Relaxed structures from a DFT study of these cases:
- B2H6 adsorbed on amorphous Si3N4 with 4.3 NH2 and 4.3 NH per nm²
- the reaction B2H6 → B2H6* (in which its B-H bond parts) on amorphous Si3N4 with 4.3 NH2 and 4.3 NH per nm²
- the reaction N-H* + B2H6 → N-B2H5* + H2 on amorphous Si3N4 with 4.3 NH2 and 4.3 NH per nm²

They can include metastable forms and reference structures, such as a clean host or a free molecule. Learned potentials proposed many of the starting structures, and made any amorphous part.

A slab (B2H34N46Si31), relaxed in r2SCAN+rVV10 with the first 39 atoms held:
113
Lattice="10.7284 0 0 0.5929 10.8538 0 0 0 27.5" pbc="T T F"
H 2.188 4.547 6
H 5.754 2.33 6.18
H 10.494 4.26 6.169
H 3.997 7.335 6.398
H 6.981 8.052 6.418
H 3.483 2.948 6.589
H 6.258 10.457 6.727
H 5.228 4.858 6.786
Si 1.007 4.578 6.898
H 1.956 8.568 7.009
H 10.335 1.802 7.178
N 3.734 6.919 7.282
Si 5.192 1.868 7.478
N 3.711 2.662 7.536
N 8.811 6.255 7.483
H 2.967 10.382 7.474
N 5.474 0.144 7.553
H 8.732 0.884 7.606
H 11.187 8.916 7.608
N 0.959 6.191 7.706
Si 7.428 7.49 7.714
N 8.138 0.096 7.828
Si 4.791 5.75 7.882
Si 2.231 7.385 7.867
N 10.335 8.554 8.019
N 1.193 3.546 8.276
Si 10.277 6.88 8.401
N 3.258 10.443 8.433
Si 10.619 2.415 8.501
N 6.178 6.616 8.522
Si 6.696 0.455 8.708
N 6.376 2.136 8.84
Si 2.89 3.427 8.774
Si 9.291 9.658 8.783
Si 8.696 4.95 8.914
N 7.897 8.588 8.904
N 9.094 3.269 8.985
N 3.942 4.813 9.137
N 2.371 7.853 9.543
Si 2.26 0.794 9.616
N 0.538 1.138 9.563
Si 3.486 9.261 9.629
Si 7.497 3.029 9.838
N 9.802 5.96 9.786
N 7.274 4.74 9.892
N 3.076 2.26 9.995
N 4.98 8.626 10.002
Si 6.639 8.915 10.04
Si 6.425 6.199 10.217
N 7.099 10.53 10.342
N 9.642 10.521 10.318
Si 3.918 5.098 10.823
N 3.423 10.558 10.808
Si 10.521 0.271 10.899
Si 1.963 7.066 11.099
N 7.043 7.588 11.097
N 5.013 6.285 11.248
N 2.291 5.346 11.267
Si 10.037 5.74 11.448
N 7.79 2.459 11.458
Si 8.419 10.343 11.51
Si 3.651 2.448 11.62
N 4.63 3.792 11.596
Si 4.698 7.944 11.617
N 0.96 9.686 11.614
N 10.53 4.112 11.829
N 11.107 7.054 11.755
N 3.031 7.993 12.141
N 4.739 1.269 12.239
N 10.476 1.354 12.275
Si 9.435 2.776 12.277
Si 4.377 10.707 12.262
Si 1.468 4.26 12.397
Si 10.634 8.573 12.414
N 8.956 8.869 12.383
Si 6.446 1.782 12.538
H 5.078 4.019 12.479
N 8.726 6.022 12.511
Si 7.919 7.508 12.547
N 2.221 2.691 12.578
N 5.264 9.278 12.586
Si 2.145 9.367 12.833
N 7.377 0.394 12.9
Si 1.268 1.398 13.23
H 8.591 5.328 13.239
N 2.942 10.83 13.318
H 5.733 9.108 13.469
H 7.756 10.651 13.687
N 6.188 2.882 13.822
N 9.009 3.202 13.911
N 0.86 8.798 13.874
N 1.606 4.966 13.96
N 7.038 7.634 14.038
H 1.253 5.902 14.092
H 6.93 3.453 14.194
H 6.436 6.86 14.289
H 8.589 2.44 14.432
H 5.395 2.766 14.432
H 9.849 3.469 14.415
H 0.994 8.087 14.579
H 1.384 4.371 14.747
N 0.792 1.827 14.839
H 7.609 7.875 14.838
H 10.696 1.347 15.176
H 9.73 10.13 15.233
H 1.533 1.671 15.512
H 7.766 10.296 15.778
B 8.863 10.67 16.056
H 8.506 0.98 16.162
H 9.848 8.341 16.244
B 10.124 9.496 16.325
H 11.206 9.862 16.649
H 9.241 10.068 17.145

A slab (B2H34N46Si31), relaxed in r2SCAN+rVV10 with the first 39 atoms held:
113
Lattice="10.7284 0 0 0.5929 10.8538 0 0 0 27.5" pbc="T T F"
H 2.188 4.547 6
H 5.754 2.33 6.18
H 10.494 4.26 6.169
H 3.997 7.335 6.398
H 6.981 8.052 6.418
H 3.483 2.948 6.589
H 6.258 10.457 6.727
H 5.228 4.858 6.786
Si 1.007 4.578 6.898
H 1.956 8.568 7.009
H 10.335 1.802 7.178
N 3.734 6.919 7.282
Si 5.192 1.868 7.478
N 3.711 2.662 7.536
N 8.811 6.255 7.483
H 2.967 10.382 7.474
N 5.474 0.144 7.553
H 8.732 0.884 7.606
H 11.187 8.916 7.608
N 0.959 6.191 7.706
Si 7.428 7.49 7.714
N 8.138 0.096 7.828
Si 4.791 5.75 7.882
Si 2.231 7.385 7.867
N 10.335 8.554 8.019
N 1.193 3.546 8.276
Si 10.277 6.88 8.401
N 3.258 10.443 8.433
Si 10.619 2.415 8.501
N 6.178 6.616 8.522
Si 6.696 0.455 8.708
N 6.376 2.136 8.84
Si 2.89 3.427 8.774
Si 9.291 9.658 8.783
Si 8.696 4.95 8.914
N 7.897 8.588 8.904
N 9.094 3.269 8.985
N 3.942 4.813 9.137
N 2.371 7.853 9.543
Si 2.262 0.795 9.616
N 0.54 1.137 9.561
Si 3.486 9.261 9.629
Si 7.496 3.029 9.838
N 9.8 5.964 9.786
N 7.275 4.741 9.893
N 3.075 2.263 10
N 4.98 8.625 9.998
Si 6.639 8.917 10.04
Si 6.424 6.2 10.216
N 7.103 10.531 10.343
N 9.647 10.52 10.315
Si 3.918 5.098 10.822
N 3.427 10.559 10.806
Si 10.527 0.266 10.898
Si 1.964 7.069 11.103
N 7.036 7.589 11.1
N 5.012 6.284 11.247
N 2.293 5.345 11.27
Si 10.035 5.744 11.446
N 7.786 2.458 11.458
Si 8.426 10.337 11.509
Si 3.655 2.45 11.623
N 4.635 3.794 11.599
Si 4.702 7.945 11.615
N 0.968 9.68 11.614
N 10.522 4.109 11.809
N 11.111 7.051 11.765
N 3.035 7.993 12.144
N 4.741 1.269 12.238
N 10.483 1.357 12.268
Si 9.43 2.772 12.27
Si 4.378 10.706 12.261
Si 1.453 4.256 12.38
Si 10.64 8.575 12.425
N 8.964 8.862 12.37
Si 6.448 1.771 12.545
H 5.079 4.039 12.476
N 8.732 6.026 12.518
Si 7.922 7.511 12.544
N 2.227 2.703 12.589
N 5.265 9.28 12.582
Si 2.147 9.367 12.844
N 7.385 0.387 12.896
Si 1.27 1.399 13.228
H 8.575 5.313 13.223
N 2.945 10.835 13.314
H 5.777 9.127 13.445
H 7.858 10.674 13.722
N 6.2 2.826 13.864
N 9.004 3.215 13.897
N 0.861 8.814 13.879
N 1.523 4.969 13.958
N 7.045 7.659 14.035
H 0.977 5.812 14.081
H 6.868 3.517 14.165
H 6.37 6.937 14.256
H 8.523 2.485 14.412
H 5.322 2.844 14.356
H 9.849 3.429 14.418
H 4.874 5.494 14.572
H 0.962 8.166 14.646
H 1.336 4.32 14.714
N 0.782 1.819 14.836
H 7.633 7.811 14.844
H 3.148 6.49 14.964
H 10.711 1.286 15.16
H 4.112 8.266 15.163
B 4.097 5.725 15.447
H 1.528 1.684 15.508
B 3.653 7.372 15.798
H 3.656 4.851 16.12
H 4.633 6.637 16.258
H 2.872 7.573 16.675

A slab (B2H34N46Si31), relaxed in r2SCAN+rVV10 with the first 39 atoms held:
113
Lattice="10.7284 0 0 0.5929 10.8538 0 0 0 27.5" pbc="T T F"
H 2.188 4.547 6
H 5.754 2.33 6.18
H 10.494 4.26 6.169
H 3.997 7.335 6.398
H 6.981 8.052 6.418
H 3.483 2.948 6.589
H 6.258 10.457 6.727
H 5.228 4.858 6.786
Si 1.007 4.578 6.898
H 1.956 8.568 7.009
H 10.335 1.802 7.178
N 3.734 6.919 7.282
Si 5.192 1.868 7.478
N 3.711 2.662 7.536
N 8.811 6.255 7.483
H 2.967 10.382 7.474
N 5.474 0.144 7.553
H 8.732 0.884 7.606
H 11.187 8.916 7.608
N 0.959 6.191 7.706
Si 7.428 7.49 7.714
N 8.138 0.096 7.828
Si 4.791 5.75 7.882
Si 2.231 7.385 7.867
N 10.335 8.554 8.019
N 1.193 3.546 8.276
Si 10.277 6.88 8.401
N 3.258 10.443 8.433
Si 10.619 2.415 8.501
N 6.178 6.616 8.522
Si 6.696 0.455 8.708
N 6.376 2.136 8.84
Si 2.89 3.427 8.774
Si 9.291 9.658 8.783
Si 8.696 4.95 8.914
N 7.897 8.588 8.904
N 9.094 3.269 8.985
N 3.942 4.813 9.137
N 2.371 7.853 9.543
Si 2.258 0.793 9.614
N 0.538 1.14 9.565
Si 3.487 9.263 9.633
Si 7.494 3.031 9.842
N 9.81 5.955 9.791
N 7.275 4.743 9.891
N 3.082 2.257 9.986
N 4.978 8.626 10.004
Si 6.638 8.916 10.043
Si 6.427 6.205 10.218
N 7.1 10.531 10.343
N 9.642 10.521 10.318
Si 3.933 5.1 10.819
N 3.424 10.562 10.807
Si 10.524 0.262 10.902
Si 1.958 7.088 11.102
N 7.044 7.589 11.098
N 5.013 6.29 11.249
N 2.305 5.354 11.276
N 7.785 2.467 11.465
Si 10.025 5.758 11.46
Si 8.419 10.335 11.514
Si 3.674 2.443 11.599
N 4.655 3.787 11.575
Si 4.691 7.949 11.624
N 0.961 9.676 11.612
N 11.11 7.052 11.78
N 10.524 4.128 11.88
N 3.025 8.001 12.14
N 4.739 1.264 12.233
N 10.485 1.36 12.271
Si 9.412 2.757 12.3
Si 1.467 4.23 12.309
Si 4.368 10.706 12.267
Si 10.629 8.584 12.444
N 8.95 8.862 12.38
N 2.231 2.704 12.543
H 5.056 4.035 12.474
N 8.715 6.024 12.521
Si 6.441 1.776 12.555
Si 7.903 7.511 12.56
N 5.257 9.281 12.589
N 7.38 0.392 12.896
Si 2.133 9.37 12.86
Si 1.276 1.413 13.223
H 8.586 5.327 13.247
N 2.931 10.844 13.313
H 5.725 9.117 13.474
H 7.871 10.689 13.732
N 6.176 2.828 13.871
N 8.979 3.182 13.924
H 1.372 6.009 13.873
N 0.845 8.827 13.885
N 1.606 5.018 13.97
H 3.904 5.317 13.97
N 7.01 7.635 14.035
H 6.81 3.557 14.153
H 5.279 2.867 14.329
H 6.311 6.933 14.251
H 8.396 2.495 14.391
H 9.83 3.236 14.478
H 0.912 4.622 14.603
B 3.024 4.902 14.669
H 0.965 8.215 14.681
N 0.819 1.954 14.801
H 7.559 7.813 14.865
H 3.093 7.392 15.04
H 3.197 3.774 15.07
H 0.171 1.338 15.279
H 1.621 2.093 15.407
H 3.003 5.433 15.846
B 2.748 6.729 15.98
H 1.553 6.713 16.189
H 3.432 6.857 16.962

A slab (B2H34N46Si31), relaxed in r2SCAN+rVV10 with the first 39 atoms held:
113
Lattice="10.7284 0 0 0.5929 10.8538 0 0 0 27.5" pbc="T T F"
H 2.188 4.547 6
H 5.754 2.33 6.18
H 10.494 4.26 6.169
H 3.997 7.335 6.398
H 6.981 8.052 6.418
H 3.483 2.948 6.589
H 6.258 10.457 6.727
H 5.228 4.858 6.786
Si 1.007 4.578 6.898
H 1.956 8.568 7.009
H 10.335 1.802 7.178
N 3.734 6.919 7.282
Si 5.192 1.868 7.478
N 3.711 2.662 7.536
N 8.811 6.255 7.483
H 2.967 10.382 7.474
N 5.474 0.144 7.553
H 8.732 0.884 7.606
H 11.187 8.916 7.608
N 0.959 6.191 7.706
Si 7.428 7.49 7.714
N 8.138 0.096 7.828
Si 4.791 5.75 7.882
Si 2.231 7.385 7.867
N 10.335 8.554 8.019
N 1.193 3.546 8.276
Si 10.277 6.88 8.401
N 3.258 10.443 8.433
Si 10.619 2.415 8.501
N 6.178 6.616 8.522
Si 6.696 0.455 8.708
N 6.376 2.136 8.84
Si 2.89 3.427 8.774
Si 9.291 9.658 8.783
Si 8.696 4.95 8.914
N 7.897 8.588 8.904
N 9.094 3.269 8.985
N 3.942 4.813 9.137
N 2.371 7.853 9.543
Si 2.259 0.794 9.616
N 0.537 1.138 9.564
Si 3.486 9.26 9.629
Si 7.497 3.029 9.838
N 9.803 5.959 9.785
N 7.274 4.74 9.891
N 3.077 2.259 9.995
N 4.98 8.627 10.004
Si 6.639 8.914 10.041
Si 6.425 6.199 10.217
N 7.099 10.529 10.342
N 9.642 10.52 10.318
Si 3.918 5.098 10.823
N 3.422 10.558 10.809
Si 10.52 0.272 10.9
Si 1.963 7.066 11.1
N 7.044 7.587 11.097
N 5.013 6.285 11.248
N 2.291 5.346 11.266
Si 10.038 5.74 11.447
N 7.789 2.46 11.458
Si 8.419 10.342 11.511
Si 3.651 2.447 11.619
N 4.629 3.792 11.596
Si 4.699 7.944 11.618
N 0.959 9.687 11.616
N 10.531 4.112 11.826
N 11.107 7.055 11.754
N 3.031 7.993 12.142
N 4.739 1.269 12.238
N 10.474 1.355 12.277
Si 9.434 2.778 12.277
Si 4.376 10.706 12.263
Si 1.469 4.259 12.396
Si 10.633 8.573 12.415
N 8.954 8.869 12.386
Si 6.445 1.782 12.538
H 5.076 4.018 12.48
N 8.726 6.019 12.508
Si 7.919 7.506 12.547
N 2.22 2.69 12.576
N 5.265 9.278 12.587
Si 2.144 9.367 12.834
N 7.378 0.395 12.9
Si 1.267 1.398 13.231
H 8.591 5.325 13.234
N 2.942 10.829 13.319
H 5.718 9.1 13.478
H 7.758 10.653 13.688
N 6.185 2.881 13.823
N 9.006 3.215 13.908
N 0.859 8.797 13.875
N 1.607 4.963 13.959
N 7.039 7.618 14.04
H 1.262 5.902 14.092
H 6.926 3.452 14.197
H 6.486 6.811 14.304
H 8.589 2.454 14.435
H 5.393 2.759 14.433
H 9.845 3.488 14.41
H 0.991 8.088 14.583
H 1.39 4.368 14.746
N 0.791 1.827 14.839
H 7.601 7.9 14.834
H 10.685 1.36 15.171
H 9.759 10.133 15.24
H 1.526 1.66 15.516
H 7.799 10.31 15.797
H 8.541 1.001 16.14
B 8.898 10.689 16.059
H 9.892 8.37 16.292
B 10.165 9.527 16.344
H 11.248 9.905 16.65
H 9.283 10.111 17.158

A slab (B2H34N46Si31), relaxed in r2SCAN+rVV10 with the first 39 atoms held:
113
Lattice="10.7284 0 0 0.5929 10.8538 0 0 0 27.5" pbc="T T F"
H 2.188 4.547 6
H 5.754 2.33 6.18
H 10.494 4.26 6.169
H 3.997 7.335 6.398
H 6.981 8.052 6.418
H 3.483 2.948 6.589
H 6.258 10.457 6.727
H 5.228 4.858 6.786
Si 1.007 4.578 6.898
H 1.956 8.568 7.009
H 10.335 1.802 7.178
N 3.734 6.919 7.282
Si 5.192 1.868 7.478
N 3.711 2.662 7.536
N 8.811 6.255 7.483
H 2.967 10.382 7.474
N 5.474 0.144 7.553
H 8.732 0.884 7.606
H 11.187 8.916 7.608
N 0.959 6.191 7.706
Si 7.428 7.49 7.714
N 8.138 0.096 7.828
Si 4.791 5.75 7.882
Si 2.231 7.385 7.867
N 10.335 8.554 8.019
N 1.193 3.546 8.276
Si 10.277 6.88 8.401
N 3.258 10.443 8.433
Si 10.619 2.415 8.501
N 6.178 6.616 8.522
Si 6.696 0.455 8.708
N 6.376 2.136 8.84
Si 2.89 3.427 8.774
Si 9.291 9.658 8.783
Si 8.696 4.95 8.914
N 7.897 8.588 8.904
N 9.094 3.269 8.985
N 3.942 4.813 9.137
N 2.371 7.853 9.543
Si 2.256 0.791 9.622
N 0.533 1.134 9.564
Si 3.492 9.258 9.626
Si 7.494 3.032 9.842
N 9.796 5.968 9.782
N 7.276 4.744 9.889
N 3.068 2.258 10
N 4.985 8.627 10
Si 6.643 8.919 10.043
Si 6.429 6.203 10.218
N 7.105 10.532 10.344
N 9.649 10.503 10.322
Si 3.93 5.085 10.827
N 3.408 10.545 10.818
Si 10.51 0.289 10.908
Si 1.984 7.04 11.086
N 7.034 7.597 11.115
N 5.016 6.28 11.243
N 2.303 5.327 11.274
Si 10.028 5.735 11.435
N 7.786 2.473 11.46
Si 8.419 10.326 11.52
Si 3.651 2.452 11.626
N 4.647 3.783 11.594
Si 4.723 7.939 11.618
N 0.396 7.04 11.734
N 0.94 9.708 11.671
N 10.523 4.113 11.797
N 3.038 7.984 12.122
N 4.737 1.269 12.234
N 10.478 1.371 12.276
Si 9.427 2.786 12.28
Si 4.383 10.709 12.271
Si 1.442 4.259 12.403
Si 10.632 8.542 12.37
N 8.977 8.85 12.379
Si 6.452 1.767 12.546
H 5.101 3.995 12.48
N 8.729 6.018 12.509
N 2.23 2.711 12.6
Si 7.92 7.505 12.573
N 5.246 9.275 12.598
Si 2.191 9.37 12.791
N 7.338 0.353 12.881
H 8.594 5.318 13.232
Si 1.264 1.414 13.258
N 2.933 10.832 13.322
H 5.779 9.124 13.449
N 6.202 2.878 13.821
H 8.103 10.824 13.803
N 9.03 3.231 13.91
N 0.95 8.587 13.894
N 1.427 4.974 13.978
H 1.266 7.64 14.106
N 7.073 7.648 14.059
H 6.977 3.41 14.189
H 0.64 5.56 14.22
H 9.878 3.524 14.389
H 6.575 6.852 14.433
H 8.658 2.464 14.466
H 5.494 2.669 14.508
H 1.584 4.317 14.731
H 7.563 8.137 14.798
N 0.794 1.816 14.857
H 10.395 10.111 14.92
H 10.661 1.394 15.186
B 11.213 9.158 15.321
H 8.819 0.765 15.4
H 8.468 9.837 15.439
H 1.511 1.613 15.544
B 9.447 10.463 15.771
H 10.668 8.269 15.91
H 1.387 9.704 15.89
H 9.773 10.336 16.912

A slab (B2H34N46Si31), relaxed in r2SCAN+rVV10 with the first 39 atoms held:
113
Lattice="10.7284 0 0 0.5929 10.8538 0 0 0 27.5" pbc="T T F"
H 2.188 4.547 6
H 5.754 2.33 6.18
H 10.494 4.26 6.169
H 3.997 7.335 6.398
H 6.981 8.052 6.418
H 3.483 2.948 6.589
H 6.258 10.457 6.727
H 5.228 4.858 6.786
Si 1.007 4.578 6.898
H 1.956 8.568 7.009
H 10.335 1.802 7.178
N 3.734 6.919 7.282
Si 5.192 1.868 7.478
N 3.711 2.662 7.536
N 8.811 6.255 7.483
H 2.967 10.382 7.474
N 5.474 0.144 7.553
H 8.732 0.884 7.606
H 11.187 8.916 7.608
N 0.959 6.191 7.706
Si 7.428 7.49 7.714
N 8.138 0.096 7.828
Si 4.791 5.75 7.882
Si 2.231 7.385 7.867
N 10.335 8.554 8.019
N 1.193 3.546 8.276
Si 10.277 6.88 8.401
N 3.258 10.443 8.433
Si 10.619 2.415 8.501
N 6.178 6.616 8.522
Si 6.696 0.455 8.708
N 6.376 2.136 8.84
Si 2.89 3.427 8.774
Si 9.291 9.658 8.783
Si 8.696 4.95 8.914
N 7.897 8.588 8.904
N 9.094 3.269 8.985
N 3.942 4.813 9.137
N 2.371 7.853 9.543
Si 2.262 0.796 9.616
N 0.54 1.135 9.556
Si 3.485 9.262 9.63
Si 7.499 3.028 9.839
N 9.795 5.969 9.782
N 7.276 4.74 9.895
N 3.079 2.261 9.998
N 4.98 8.627 10.001
Si 6.639 8.917 10.04
Si 6.425 6.2 10.216
N 7.103 10.531 10.343
N 9.648 10.52 10.316
Si 3.923 5.09 10.826
N 3.424 10.56 10.811
Si 10.53 0.27 10.899
Si 1.965 7.06 11.102
N 7.037 7.59 11.101
N 5.013 6.282 11.247
N 2.298 5.336 11.286
Si 10.026 5.746 11.437
N 7.794 2.458 11.458
Si 8.426 10.341 11.509
Si 3.65 2.448 11.626
N 4.636 3.788 11.603
Si 4.704 7.942 11.615
N 0.962 9.681 11.615
N 10.509 4.114 11.787
N 11.107 7.047 11.753
N 3.035 7.984 12.144
N 4.738 1.27 12.25
N 10.495 1.359 12.264
Si 9.444 2.762 12.273
Si 4.376 10.705 12.268
Si 1.426 4.235 12.37
Si 10.636 8.569 12.416
N 8.959 8.865 12.378
Si 6.455 1.777 12.542
H 5.106 4.003 12.479
N 8.728 6.028 12.515
Si 7.917 7.514 12.55
N 2.215 2.698 12.58
N 5.263 9.277 12.587
Si 2.144 9.357 12.837
N 7.386 0.39 12.897
H 8.539 5.316 13.209
Si 1.276 1.383 13.265
N 2.942 10.815 13.326
H 5.735 9.106 13.468
H 7.816 10.666 13.709
N 6.222 2.9 13.819
N 9.088 3.198 13.92
N 0.863 8.783 13.872
N 1.292 4.834 14
N 7.044 7.635 14.044
H 0.954 5.787 14.073
H 7.053 3.33 14.207
H 9.852 3.75 14.301
H 6.483 6.838 14.318
H 8.931 2.408 14.537
H 5.527 2.67 14.513
H 2.138 4.75 14.55
H 0.987 8.081 14.587
H 7.609 7.925 14.832
N 0.841 1.603 14.908
H 0.622 2.532 15.236
H 9.836 10.257 15.321
H 1.467 1.141 15.552
H 7.819 10.35 15.761
B 8.898 10.716 16.117
H 9.777 8.364 16.176
H 8.526 1.016 16.308
B 10.111 9.493 16.362
H 11.195 9.766 16.762
H 9.232 10.055 17.189

A slab (H28N46Si31), relaxed in r2SCAN+rVV10 with the first 39 atoms held:
105
Lattice="10.7284 0 0 0.5929 10.8538 0 0 0 27.5" pbc="T T F"
H 2.188 4.547 6
H 5.754 2.33 6.18
H 10.494 4.26 6.169
H 3.997 7.335 6.398
H 6.981 8.052 6.418
H 3.483 2.948 6.589
H 6.258 10.457 6.727
H 5.228 4.858 6.786
Si 1.007 4.578 6.898
H 1.956 8.568 7.009
H 10.335 1.802 7.178
N 3.734 6.919 7.282
Si 5.192 1.868 7.478
N 3.711 2.662 7.536
N 8.811 6.255 7.483
H 2.967 10.382 7.474
N 5.474 0.144 7.553
H 8.732 0.884 7.606
H 11.187 8.916 7.608
N 0.959 6.191 7.706
Si 7.428 7.49 7.714
N 8.138 0.096 7.828
Si 4.791 5.75 7.882
Si 2.231 7.385 7.867
N 10.335 8.554 8.019
N 1.193 3.546 8.276
Si 10.277 6.88 8.401
N 3.258 10.443 8.433
Si 10.619 2.415 8.501
N 6.178 6.616 8.522
Si 6.696 0.455 8.708
N 6.376 2.136 8.84
Si 2.89 3.427 8.774
Si 9.291 9.658 8.783
Si 8.696 4.95 8.914
N 7.897 8.588 8.904
N 9.094 3.269 8.985
N 3.942 4.813 9.137
N 2.371 7.853 9.543
Si 2.261 0.795 9.616
N 0.539 1.137 9.561
Si 3.485 9.261 9.629
Si 7.496 3.029 9.838
N 9.803 5.96 9.787
N 7.274 4.74 9.892
N 3.076 2.261 9.997
N 4.979 8.625 9.999
Si 6.638 8.917 10.039
Si 6.424 6.199 10.215
N 7.101 10.53 10.344
N 9.644 10.52 10.316
Si 3.916 5.099 10.822
N 3.426 10.559 10.807
Si 10.524 0.268 10.897
Si 1.962 7.07 11.101
N 7.038 7.588 11.097
N 5.012 6.284 11.248
N 2.291 5.347 11.267
Si 10.04 5.742 11.449
N 7.787 2.46 11.458
Si 8.423 10.338 11.51
Si 3.652 2.448 11.621
N 4.631 3.793 11.596
Si 4.699 7.945 11.615
N 0.964 9.683 11.612
N 10.53 4.112 11.829
N 11.109 7.056 11.76
N 3.033 7.995 12.141
N 4.74 1.269 12.238
N 10.479 1.356 12.269
Si 9.434 2.775 12.274
Si 4.378 10.706 12.261
Si 1.468 4.262 12.396
Si 10.636 8.577 12.423
N 8.957 8.863 12.375
Si 6.448 1.775 12.542
H 5.078 4.031 12.474
N 8.729 6.023 12.513
Si 7.919 7.507 12.541
N 2.223 2.694 12.582
N 5.263 9.277 12.586
Si 2.144 9.368 12.838
N 7.383 0.39 12.898
Si 1.268 1.397 13.225
H 8.584 5.32 13.229
N 2.944 10.832 13.316
H 5.765 9.12 13.453
H 7.847 10.672 13.72
N 6.194 2.846 13.848
N 9.003 3.205 13.905
N 0.859 8.814 13.876
N 1.606 4.976 13.957
N 7.034 7.634 14.034
H 1.26 5.917 14.075
H 6.893 3.488 14.185
H 6.378 6.89 14.24
H 8.55 2.453 14.415
H 5.342 2.815 14.383
H 9.848 3.434 14.42
H 0.968 8.144 14.624
H 1.362 4.39 14.745
N 0.779 1.819 14.834
H 7.625 7.769 14.844
H 10.716 1.277 15.159
H 1.529 1.691 15.503

A slab (H28N46Si31), relaxed in r2SCAN+rVV10 with the first 39 atoms held:
105
Lattice="10.7284 0 0 0.5929 10.8538 0 0 0 27.5" pbc="T T F"
H 2.188 4.547 6
H 5.754 2.33 6.18
H 10.494 4.26 6.169
H 3.997 7.335 6.398
H 6.981 8.052 6.418
H 3.483 2.948 6.589
H 6.258 10.457 6.727
H 5.228 4.858 6.786
Si 1.007 4.578 6.898
H 1.956 8.568 7.009
H 10.335 1.802 7.178
N 3.734 6.919 7.282
Si 5.192 1.868 7.478
N 3.711 2.662 7.536
N 8.811 6.255 7.483
H 2.967 10.382 7.474
N 5.474 0.144 7.553
H 8.732 0.884 7.606
H 11.187 8.916 7.608
N 0.959 6.191 7.706
Si 7.428 7.49 7.714
N 8.138 0.096 7.828
Si 4.791 5.75 7.882
Si 2.231 7.385 7.867
N 10.335 8.554 8.019
N 1.193 3.546 8.276
Si 10.277 6.88 8.401
N 3.258 10.443 8.433
Si 10.619 2.415 8.501
N 6.178 6.616 8.522
Si 6.696 0.455 8.708
N 6.376 2.136 8.84
Si 2.89 3.427 8.774
Si 9.291 9.658 8.783
Si 8.696 4.95 8.914
N 7.897 8.588 8.904
N 9.094 3.269 8.985
N 3.942 4.813 9.137
N 2.371 7.853 9.543
Si 2.261 0.795 9.616
N 0.538 1.136 9.561
Si 3.485 9.261 9.629
Si 7.496 3.029 9.837
N 9.803 5.96 9.787
N 7.274 4.74 9.892
N 3.076 2.261 9.997
N 4.979 8.625 10
Si 6.638 8.916 10.04
Si 6.423 6.199 10.215
N 7.101 10.53 10.344
N 9.644 10.519 10.316
Si 3.916 5.099 10.823
N 3.426 10.559 10.807
Si 10.523 0.268 10.897
Si 1.962 7.07 11.101
N 7.039 7.587 11.097
N 5.012 6.284 11.248
N 2.29 5.347 11.266
Si 10.041 5.742 11.449
N 7.787 2.46 11.458
Si 8.422 10.338 11.511
Si 3.651 2.448 11.621
N 4.63 3.793 11.596
Si 4.698 7.944 11.615
N 0.963 9.683 11.612
N 10.531 4.112 11.828
N 11.108 7.057 11.759
N 3.032 7.994 12.142
N 4.74 1.269 12.238
N 10.478 1.355 12.269
Si 9.434 2.775 12.273
Si 4.378 10.705 12.261
Si 1.468 4.262 12.396
Si 10.635 8.577 12.423
N 8.957 8.863 12.377
Si 6.448 1.776 12.54
H 5.078 4.027 12.476
N 8.731 6.023 12.514
Si 7.919 7.506 12.541
N 2.222 2.694 12.583
N 5.263 9.277 12.585
Si 2.144 9.368 12.839
N 7.383 0.391 12.898
Si 1.268 1.396 13.225
H 8.584 5.32 13.229
N 2.945 10.831 13.316
H 5.761 9.118 13.455
H 7.844 10.672 13.719
N 6.192 2.856 13.84
N 9.004 3.205 13.906
N 0.858 8.814 13.877
N 1.608 4.976 13.956
N 7.032 7.629 14.034
H 1.275 5.922 14.074
H 6.904 3.477 14.188
H 6.383 6.879 14.239
H 8.562 2.447 14.417
H 5.358 2.798 14.399
H 9.85 3.439 14.417
H 0.965 8.146 14.626
H 1.365 4.395 14.747
N 0.779 1.817 14.835
H 7.624 7.767 14.843
H 10.721 1.268 15.161
H 1.53 1.696 15.504
